Relaxed structures from a DFT study of these cases:
- Pt on Si's site in Mo3Si (Pm-3n)
- Pt on Mo's site in Mo3Si (Pm-3n)

They can include metastable forms and reference structures, such as a clean host or a free molecule. Learned potentials proposed many of the starting structures, and made any amorphous part.

A periodic cell (Mo162PtSi53), relaxed in r2SCAN:
216
Lattice="14.6531 0 0 0 14.6531 0 0 0 14.6531" pbc="T T T"
Pt 0 0 0
Si 4.866 0 0
Si 9.787 0 0
Mo 6.107 2.439 0
Mo 8.546 2.439 0
Mo 1.243 2.472 0
Mo 3.665 2.457 0
Mo 10.988 2.457 0
Mo 13.41 2.472 0
Si 0 4.866 0
Si 4.885 4.886 0
Si 9.768 4.886 0
Mo 1.221 7.327 0
Mo 3.665 7.327 0
Mo 6.106 7.327 0
Mo 8.547 7.327 0
Mo 10.988 7.327 0
Mo 13.432 7.327 0
Si 0 9.787 0
Si 4.885 9.767 0
Si 9.768 9.767 0
Mo 1.243 12.181 0
Mo 3.665 12.196 0
Mo 6.107 12.214 0
Mo 8.546 12.214 0
Mo 10.988 12.196 0
Mo 13.41 12.181 0
Mo 2.472 0 1.243
Mo 7.327 0 1.221
Mo 12.181 0 1.243
Mo 2.444 4.891 1.223
Mo 7.327 4.886 1.221
Mo 12.209 4.891 1.223
Mo 2.444 9.762 1.223
Mo 7.327 9.767 1.221
Mo 12.209 9.762 1.223
Mo 4.891 1.223 2.444
Mo 9.762 1.223 2.444
Si 2.445 2.445 2.445
Si 7.327 2.444 2.442
Si 12.208 2.445 2.445
Mo 4.886 3.665 2.442
Mo 9.767 3.665 2.442
Mo 0 6.107 2.439
Mo 4.886 6.106 2.444
Mo 9.767 6.106 2.444
Si 2.442 7.327 2.444
Si 7.327 7.327 2.442
Si 12.211 7.327 2.444
Mo 0 8.546 2.439
Mo 4.886 8.547 2.444
Mo 9.767 8.547 2.444
Mo 4.886 10.988 2.442
Mo 9.767 10.988 2.442
Si 2.445 12.208 2.445
Si 7.327 12.209 2.442
Si 12.208 12.208 2.445
Mo 4.891 13.43 2.444
Mo 9.762 13.43 2.444
Mo 0 1.243 2.472
Mo 0 3.665 2.457
Mo 0 10.988 2.457
Mo 0 13.41 2.472
Mo 2.457 0 3.665
Mo 7.327 0 3.665
Mo 12.196 0 3.665
Mo 2.442 4.886 3.665
Mo 7.327 4.887 3.664
Mo 12.211 4.886 3.665
Mo 2.442 9.767 3.665
Mo 7.327 9.766 3.664
Mo 12.211 9.767 3.665
Si 0 0 4.866
Si 4.886 0 4.885
Si 9.767 0 4.885
Mo 1.223 2.444 4.891
Mo 3.665 2.442 4.886
Mo 6.106 2.444 4.886
Mo 8.547 2.444 4.886
Mo 10.988 2.442 4.886
Mo 13.43 2.444 4.891
Si 0 4.885 4.886
Si 4.885 4.885 4.885
Si 9.768 4.885 4.885
Mo 1.221 7.327 4.886
Mo 3.664 7.327 4.887
Mo 6.106 7.327 4.885
Mo 8.547 7.327 4.885
Mo 10.989 7.327 4.887
Mo 13.432 7.327 4.886
Si 0 9.768 4.886
Si 4.885 9.768 4.885
Si 9.768 9.768 4.885
Mo 1.223 12.209 4.891
Mo 3.665 12.211 4.886
Mo 6.106 12.209 4.886
Mo 8.547 12.209 4.886
Mo 10.988 12.211 4.886
Mo 13.43 12.209 4.891
Mo 2.439 0 6.107
Mo 7.327 0 6.106
Mo 12.214 0 6.107
Mo 2.444 4.886 6.106
Mo 7.327 4.885 6.106
Mo 12.209 4.886 6.106
Mo 2.444 9.767 6.106
Mo 7.327 9.768 6.106
Mo 12.209 9.767 6.106
Mo 0 1.221 7.327
Mo 4.886 1.221 7.327
Mo 9.767 1.221 7.327
Si 2.444 2.442 7.327
Si 7.327 2.442 7.327
Si 12.209 2.442 7.327
Mo 0 3.665 7.327
Mo 4.887 3.664 7.327
Mo 9.766 3.664 7.327
Mo 0 6.106 7.327
Mo 4.885 6.106 7.327
Mo 9.768 6.106 7.327
Si 2.442 7.327 7.327
Si 7.327 7.327 7.327
Si 12.212 7.327 7.327
Mo 0 8.547 7.327
Mo 4.885 8.547 7.327
Mo 9.768 8.547 7.327
Mo 0 10.988 7.327
Mo 4.887 10.989 7.327
Mo 9.766 10.989 7.327
Si 2.444 12.211 7.327
Si 7.327 12.212 7.327
Si 12.209 12.211 7.327
Mo 0 13.432 7.327
Mo 4.886 13.432 7.327
Mo 9.767 13.432 7.327
Mo 2.439 0 8.546
Mo 7.327 0 8.547
Mo 12.214 0 8.546
Mo 2.444 4.886 8.547
Mo 7.327 4.885 8.547
Mo 12.209 4.886 8.547
Mo 2.444 9.767 8.547
Mo 7.327 9.768 8.547
Mo 12.209 9.767 8.547
Si 0 0 9.787
Si 4.886 0 9.768
Si 9.767 0 9.768
Mo 1.223 2.444 9.762
Mo 3.665 2.442 9.767
Mo 6.106 2.444 9.767
Mo 8.547 2.444 9.767
Mo 10.988 2.442 9.767
Mo 13.43 2.444 9.762
Si 0 4.885 9.767
Si 4.885 4.885 9.768
Si 9.768 4.885 9.768
Mo 1.221 7.327 9.767
Mo 3.664 7.327 9.766
Mo 6.106 7.327 9.768
Mo 8.547 7.327 9.768
Mo 10.989 7.327 9.766
Mo 13.432 7.327 9.767
Si 0 9.768 9.767
Si 4.885 9.768 9.768
Si 9.768 9.768 9.768
Mo 1.223 12.209 9.762
Mo 3.665 12.211 9.767
Mo 6.106 12.209 9.767
Mo 8.547 12.209 9.767
Mo 10.988 12.211 9.767
Mo 13.43 12.209 9.762
Mo 2.457 0 10.988
Mo 7.327 0 10.988
Mo 12.196 0 10.988
Mo 2.442 4.886 10.988
Mo 7.327 4.887 10.989
Mo 12.211 4.886 10.988
Mo 2.442 9.767 10.988
Mo 7.327 9.766 10.989
Mo 12.211 9.767 10.988
Mo 0 1.243 12.181
Mo 4.891 1.223 12.209
Mo 9.762 1.223 12.209
Si 2.445 2.445 12.208
Si 7.327 2.444 12.211
Si 12.208 2.445 12.208
Mo 0 3.665 12.196
Mo 4.886 3.665 12.211
Mo 9.767 3.665 12.211
Mo 0 6.107 12.214
Mo 4.886 6.106 12.209
Mo 9.767 6.106 12.209
Si 2.442 7.327 12.209
Si 7.327 7.327 12.212
Si 12.211 7.327 12.209
Mo 0 8.546 12.214
Mo 4.886 8.547 12.209
Mo 9.767 8.547 12.209
Mo 0 10.988 12.196
Mo 4.886 10.988 12.211
Mo 9.767 10.988 12.211
Si 2.445 12.208 12.208
Si 7.327 12.209 12.211
Si 12.208 12.208 12.208
Mo 0 13.41 12.181
Mo 4.891 13.43 12.209
Mo 9.762 13.43 12.209
Mo 2.472 0 13.41
Mo 7.327 0 13.432
Mo 12.181 0 13.41
Mo 2.444 4.891 13.43
Mo 7.327 4.886 13.432
Mo 12.209 4.891 13.43
Mo 2.444 9.762 13.43
Mo 7.327 9.767 13.432
Mo 12.209 9.762 13.43

A periodic cell (Mo161PtSi54), relaxed in r2SCAN:
216
Lattice="14.6531 0 0 0 14.6531 0 0 0 14.6531" pbc="T T T"
Si 9.769 0 0.004
Mo 1.221 2.445 -0.001
Mo 3.664 2.445 -0.001
Mo 8.547 2.441 0.002
Mo 10.99 2.441 0.002
Si 9.769 4.884 0.001
Mo 1.222 7.327 -0.001
Mo 3.662 7.327 -0.001
Mo 6.106 7.327 0.002
Mo 8.548 7.327 0
Mo 10.99 7.327 0
Mo 13.432 7.327 0.002
Si 9.769 9.769 0.001
Mo 1.221 12.208 -0.001
Mo 3.664 12.208 -0.001
Mo 8.547 12.212 0.002
Mo 10.99 12.212 0.002
Mo 2.442 0 1.132
Mo 7.321 0 1.226
Mo 12.217 0 1.226
Mo 2.442 4.882 1.217
Mo 7.326 4.884 1.222
Mo 12.211 4.884 1.222
Mo 2.442 9.771 1.217
Mo 7.326 9.769 1.222
Mo 12.211 9.769 1.222
Mo 4.887 1.224 2.43
Mo 9.769 1.221 2.447
Mo 14.65 1.224 2.43
Si 2.442 2.445 2.44
Si 7.324 2.441 2.444
Si 12.213 2.441 2.444
Mo 0.005 3.665 2.438
Mo 4.879 3.665 2.438
Mo 9.769 3.663 2.442
Mo 0 6.104 2.442
Mo 4.885 6.104 2.442
Mo 9.769 6.105 2.443
Si 2.442 7.327 2.439
Si 7.327 7.327 2.443
Si 12.211 7.327 2.443
Mo 0 8.549 2.442
Mo 4.885 8.549 2.442
Mo 9.769 8.548 2.443
Mo 0.005 10.988 2.438
Mo 4.879 10.988 2.438
Mo 9.769 10.99 2.442
Si 2.442 12.208 2.44
Si 7.324 12.212 2.444
Si 12.213 12.212 2.444
Mo 4.887 13.429 2.43
Mo 9.769 13.432 2.447
Mo 14.65 13.429 2.43
Pt 2.442 0 3.663
Mo 7.327 0 3.668
Mo 12.21 0 3.668
Mo 2.442 4.885 3.659
Mo 7.323 4.881 3.663
Mo 12.214 4.881 3.663
Mo 2.442 9.768 3.659
Mo 7.323 9.772 3.663
Mo 12.214 9.772 3.663
Si 4.888 0 4.887
Si 9.769 0 4.888
Si 14.65 0 4.887
Mo 1.218 2.445 4.897
Mo 3.666 2.445 4.897
Mo 6.107 2.437 4.889
Mo 8.547 2.443 4.884
Mo 10.991 2.443 4.884
Mo 13.43 2.437 4.889
Si 0.001 4.882 4.882
Si 4.883 4.882 4.882
Si 9.769 4.884 4.883
Mo 1.221 7.327 4.88
Mo 3.664 7.327 4.88
Mo 6.105 7.327 4.884
Mo 8.547 7.327 4.884
Mo 10.99 7.327 4.884
Mo 13.432 7.327 4.884
Si 0.001 9.771 4.882
Si 4.883 9.771 4.882
Si 9.769 9.769 4.883
Mo 1.218 12.208 4.897
Mo 3.666 12.208 4.897
Mo 6.107 12.216 4.889
Mo 8.547 12.21 4.884
Mo 10.991 12.21 4.884
Mo 13.43 12.216 4.889
Mo 7.325 0 6.11
Mo 12.213 0 6.11
Mo 2.442 4.879 6.1
Mo 7.326 4.884 6.105
Mo 12.211 4.884 6.105
Mo 2.442 9.774 6.1
Mo 7.326 9.769 6.105
Mo 12.211 9.769 6.105
Mo 2.442 0 6.194
Mo 4.888 1.222 7.327
Mo 9.769 1.22 7.328
Mo 14.65 1.222 7.327
Si 2.442 2.449 7.334
Si 7.329 2.443 7.329
Si 12.209 2.443 7.329
Mo 0 3.662 7.328
Mo 4.885 3.662 7.328
Mo 9.769 3.663 7.324
Mo 0.001 6.105 7.325
Mo 4.883 6.105 7.325
Mo 9.769 6.106 7.326
Si 2.442 7.327 7.323
Si 7.326 7.327 7.326
Si 12.212 7.327 7.326
Mo 0.001 8.548 7.325
Mo 4.883 8.548 7.325
Mo 9.769 8.548 7.326
Mo 0 10.991 7.328
Mo 4.885 10.991 7.328
Mo 9.769 10.99 7.324
Si 2.442 12.204 7.334
Si 7.329 12.21 7.329
Si 12.209 12.21 7.329
Mo 4.888 13.432 7.327
Mo 9.769 13.433 7.328
Mo 14.65 13.432 7.327
Mo 2.442 4.884 8.545
Mo 7.326 4.885 8.547
Mo 12.212 4.885 8.547
Mo 2.442 9.769 8.545
Mo 7.326 9.768 8.547
Mo 12.212 9.768 8.547
Mo 2.442 0 8.566
Mo 7.329 0 8.551
Mo 12.208 0 8.551
Si 4.89 0 9.768
Si 9.769 0 9.77
Si 14.647 0 9.768
Mo 1.22 2.44 9.768
Mo 3.664 2.44 9.768
Mo 6.106 2.442 9.77
Mo 8.548 2.443 9.77
Mo 10.989 2.443 9.77
Mo 13.431 2.442 9.77
Si 0 4.884 9.768
Si 4.885 4.884 9.768
Si 9.769 4.884 9.768
Mo 1.222 7.327 9.767
Mo 3.663 7.327 9.767
Mo 6.106 7.327 9.768
Mo 8.548 7.327 9.769
Mo 10.99 7.327 9.769
Mo 13.432 7.327 9.768
Si 0 9.769 9.768
Si 4.885 9.769 9.768
Si 9.769 9.769 9.768
Mo 1.22 12.213 9.768
Mo 3.664 12.213 9.768
Mo 6.106 12.211 9.77
Mo 8.548 12.21 9.77
Mo 10.989 12.21 9.77
Mo 13.431 12.211 9.77
Mo 2.442 0 10.99
Mo 7.329 0 10.993
Mo 12.208 0 10.993
Mo 2.442 4.887 10.987
Mo 7.327 4.885 10.99
Mo 12.21 4.885 10.99
Mo 2.442 9.766 10.987
Mo 7.327 9.768 10.99
Mo 12.21 9.768 10.99
Mo 0.002 1.222 12.211
Mo 4.882 1.222 12.211
Mo 9.769 1.22 12.212
Si 2.442 2.448 12.211
Si 7.327 2.443 12.211
Si 12.211 2.443 12.211
Mo 0 3.664 12.21
Mo 4.885 3.664 12.21
Mo 9.769 3.663 12.212
Mo -0.001 6.106 12.21
Mo 4.885 6.106 12.21
Mo 9.769 6.105 12.211
Si 2.442 7.327 12.21
Si 7.326 7.327 12.212
Si 12.212 7.327 12.212
Mo -0.001 8.547 12.21
Mo 4.885 8.547 12.21
Mo 9.769 8.548 12.211
Mo 0 10.989 12.21
Mo 4.885 10.989 12.21
Mo 9.769 10.99 12.212
Si 2.442 12.205 12.211
Si 7.327 12.211 12.211
Si 12.211 12.211 12.211
Mo 0.002 13.431 12.211
Mo 4.882 13.431 12.211
Mo 9.769 13.433 12.212
Mo 2.442 0 13.413
Mo 7.326 0 13.434
Mo 12.211 0 13.434
Mo 2.442 4.887 13.429
Mo 7.327 4.884 13.433
Mo 12.21 4.884 13.433
Mo 2.442 9.766 13.429
Mo 7.327 9.769 13.433
Mo 12.21 9.769 13.433
Si 4.892 0 14.645
Si 14.646 0 14.645
Mo 6.105 2.443 14.651
Mo 13.433 2.443 14.651
Si -0.001 4.887 14.65
Si 4.885 4.887 14.65
Si -0.001 9.766 14.65
Si 4.885 9.766 14.65
Mo 6.105 12.211 14.651
Mo 13.433 12.211 14.651
